Relaxed structures: MgCl2 on HfNCl

In the stack, the two sheets are strained by up to about 3% to share a cell.

The stack (Cl28Hf14Mg7N14), relaxed in r2SCAN+rVV10:
63
Lattice="9.504 0 0 -4.752 8.2307 0 0 0 26.3079" pbc="T T F"
Cl 2.037 0.392 7.021
Cl 8.148 1.57 7.022
Cl 4.753 2.744 7.022
Cl 1.359 3.918 7.021
Cl -2.038 5.096 7.02
Cl 4.074 6.271 7.021
Cl 0.683 7.449 7.019
Hf 0.001 0 8.814
Hf 6.111 1.176 8.812
Hf 2.715 2.352 8.813
Hf -0.678 3.528 8.813
Hf 5.431 4.704 8.813
Hf 2.037 5.879 8.813
Hf -1.357 7.055 8.813
N 4.074 0.784 9.251
N 0.678 1.96 9.253
N 6.789 3.136 9.252
N 3.395 4.311 9.252
N 0.001 5.488 9.251
N -3.393 6.664 9.253
N 2.717 7.838 9.252
N 0.001 0 10.96
N 6.111 1.176 10.958
N 2.714 2.351 10.959
N -0.678 3.53 10.96
N 5.431 4.704 10.959
N 2.037 5.878 10.959
N -1.356 7.054 10.96
Hf 4.074 0.784 11.396
Hf 0.679 1.96 11.399
Hf 6.789 3.136 11.397
Hf 3.394 4.311 11.398
Hf 0.001 5.488 11.399
Hf -3.393 6.663 11.4
Hf 2.716 7.838 11.398
Cl 2.039 0.388 13.192
Cl 8.147 1.572 13.187
Cl 4.748 2.74 13.176
Cl 1.357 3.916 13.195
Cl -2.041 5.099 13.193
Cl 4.072 6.271 13.194
Cl 0.689 7.447 13.187
Cl -1.042 4.085 16.547
Cl 2.353 5.267 16.545
Cl 5.743 6.444 16.541
Cl -0.375 7.618 16.545
Cl 7.765 0.56 16.554
Cl 1.665 1.738 16.553
Cl 5.062 2.911 16.565
Mg 0.288 0.167 17.938
Mg 3.704 1.322 17.94
Mg 7.084 2.546 17.94
Mg 0.998 3.702 17.939
Mg 4.408 4.865 17.935
Mg -1.722 6.059 17.922
Mg 1.665 7.22 17.931
Cl 5.737 0.95 19.318
Cl -0.374 2.133 19.314
Cl 3.028 3.305 19.315
Cl 6.423 4.487 19.32
Cl 0.306 5.658 19.316
Cl 3.703 6.825 19.316
Cl -2.413 8.002 19.315
